Relaxed crystal structures

Cs3Na3Lu2F12 (Ia-3d), relaxed in r2SCAN:
{"group": "Ia-3d", "cell": {"a": 14.698}, "sites": [["Cs", "24c", 0.125, 0, 0.25], ["Na", "24d", 0.375, 0, 0.25], ["Lu", "16a", 0, 0, 0], ["F", "96h", -0.0338, 0.042, 0.1355]]}

Cs2RbLuF6 (P21/c), relaxed in r2SCAN:
{"group": "P2_1/n", "cell": {"a": 6.773, "b": 6.756, "c": 9.539, "beta": 89.64}, "sites": [["Lu", "2a", 0, 0, 0], ["Rb", "2d", 0, 0, 0.5], ["Cs", "4e", 0.5056, 0.9761, 0.2505], ["F", "4e", 0.0647, 0.0174, 0.2183], ["F", "4e", 0.7544, 0.1929, 0.0319], ["F", "4e", 0.1881, 0.2485, 0.9628]]}

CsRb2LuF6 (P21/c), relaxed in r2SCAN:
{"group": "P2_1/n", "cell": {"a": 6.582, "b": 7.029, "c": 9.361, "beta": 91.67}, "sites": [["Lu", "2a", 0, 0, 0], ["Cs", "2d", 0, 0, 0.5], ["Rb", "4e", 0.5142, 0.9562, 0.2351], ["F", "4e", 0.1168, 0.0885, 0.2048], ["F", "4e", 0.7285, 0.1576, 0.0316], ["F", "4e", 0.1494, 0.2397, 0.9066]]}

CsRb2LuF6 (P21/c), relaxed in r2SCAN:
{"group": "P2_1/c", "cell": {"a": 11.46, "b": 6.879, "c": 11.219, "beta": 109.82}, "sites": [["Cs", "4e", 0.2008, 0.0419, 0.7413], ["Rb", "4e", 0.1665, 0.5592, 0.8888], ["Rb", "4e", 0.3898, 0.0287, 0.1276], ["Lu", "2a", 0, 0, 0], ["Lu", "2d", 0.5, 0, 0.5], ["F", "4e", -0.0037, 0.6298, 0.325], ["F", "4e", 0.1342, 0.2094, -0.0102], ["F", "4e", 0.1544, 0.6826, 0.5956], ["F", "4e", 0.3614, 0.1498, 0.3548], ["F", "4e", 0.4, 0.7336, 0.4351], ["F", "4e", 0.4014, 0.0465, 0.6276]]}

CsRb2LuF6 (Pc), relaxed in r2SCAN:
{"group": "Pn", "cell": {"a": 6.643, "b": 6.787, "c": 9.394, "beta": 89.82}, "sites": [["Lu", "2a", 0, 0.7496, 0], ["Rb", "2a", 0, 0.7441, 0.5028], ["Cs", "2a", 0.5082, 0.7205, 0.2515], ["Rb", "2a", 0.4844, 0.7969, 0.7539], ["F", "2a", 0.0727, 0.7935, 0.2186], ["F", "2a", 0.8997, 0.7187, 0.7853], ["F", "2a", 0.7523, 0.9443, 0.0345], ["F", "2a", 0.2577, 0.5715, 0.9561], ["F", "2a", 0.1919, -0.0075, 0.9474], ["F", "2a", 0.8323, 0.4922, 0.0578]]}

CsNa2LuF6 (P21), relaxed in r2SCAN:
{"group": "P2_1", "cell": {"a": 5.647, "b": 5.959, "c": 10.221, "beta": 85.52}, "sites": [["Lu", "2a", 0.702, 0, 0.7108], ["Na", "2a", 0.7538, 0.0069, 0.3211], ["Cs", "2a", 0.2624, 0.991, 0.0236], ["Na", "2a", 0.2029, 0.0485, 0.5031], ["F", "2a", 0.8051, 0.006, 0.9061], ["F", "2a", 0.5798, 0.9238, 0.5209], ["F", "2a", 0.4213, 0.2208, 0.7673], ["F", "2a", -0.0101, 0.7824, 0.6424], ["F", "2a", 0.9284, 0.2726, 0.6406], ["F", "2a", 0.4845, 0.7279, 0.7794]]}

KNa2LuF6 (P21), relaxed in r2SCAN:
{"group": "P2_1", "cell": {"a": 5.864, "b": 6.017, "c": 8.439, "beta": 90.15}, "sites": [["Lu", "2a", 0.7546, 0, 0.7371], ["Na", "2a", 0.7536, -0.0001, 0.2562], ["K", "2a", 0.2721, 0.9459, -0.0021], ["Na", "2a", 0.2638, 0.0416, 0.5018], ["F", "2a", 0.8317, 0.018, 0.9848], ["F", "2a", 0.6355, 0.9278, 0.505], ["F", "2a", 0.457, 0.1896, 0.7839], ["F", "2a", 0.0657, 0.8308, 0.689], ["F", "2a", 0.9189, 0.3069, 0.6806], ["F", "2a", 0.5671, 0.7065, 0.7904]]}

CsRb2LuF6 (P42/n), relaxed in r2SCAN:
{"group": "P4_2/n", "origin": 2, "cell": {"a": 9.477, "c": 9.451}, "sites": [["Cs", "4e", 0.25, 0.75, 0.7707], ["Rb", "2a", 0.75, 0.75, 0.75], ["Rb", "2b", 0.25, 0.25, 0.75], ["Rb", "4c", 0, 0.5, 0.5], ["Lu", "4d", 0, 0, 0.5], ["F", "8g", -0.0418, 0.5443, 0.2175], ["F", "8g", -0.2171, -0.0344, 0.551], ["F", "8g", -0.2813, 0.0404, -0.034]]}

CsRb2LuF6 (P21), relaxed in r2SCAN:
{"group": "P2_1", "cell": {"a": 6.626, "b": 6.78, "c": 9.417, "beta": 89.94}, "sites": [["Lu", "2a", 0.743, 0, 0.7401], ["Rb", "2a", 0.7579, 0.0022, 0.2511], ["Cs", "2a", 0.2617, 0.9645, 0.0014], ["Rb", "2a", 0.2395, 0.0466, 0.503], ["F", "2a", 0.82, 0.0254, 0.9602], ["F", "2a", 0.651, 0.9558, 0.5262], ["F", "2a", 0.4847, 0.1806, 0.777], ["F", "2a", 0.0014, 0.8207, 0.6988], ["F", "2a", 0.9188, 0.2552, 0.6886], ["F", "2a", 0.5687, 0.7446, 0.7927]]}

CsRb2LuF6 (P21/c), relaxed in r2SCAN:
{"group": "P2_1/c", "cell": {"a": 11.793, "b": 6.639, "c": 11.483, "beta": 109.78}, "sites": [["Rb", "4e", 0.2445, 0.0076, 0.759], ["Cs", "4e", 0.1337, 0.4985, 0.8859], ["Rb", "4e", 0.3942, 0.013, 0.1297], ["Lu", "2a", 0, 0, 0], ["Lu", "2d", 0.5, 0, 0.5], ["F", "4e", -0.0683, 0.7217, 0.3592], ["F", "4e", 0.1619, 0.0266, -0.0442], ["F", "4e", 0.0823, 0.7319, 0.6298], ["F", "4e", 0.3685, 0.148, 0.3504], ["F", "4e", 0.4199, 0.7161, 0.4312], ["F", "4e", 0.39, 0.0307, 0.6138]]}
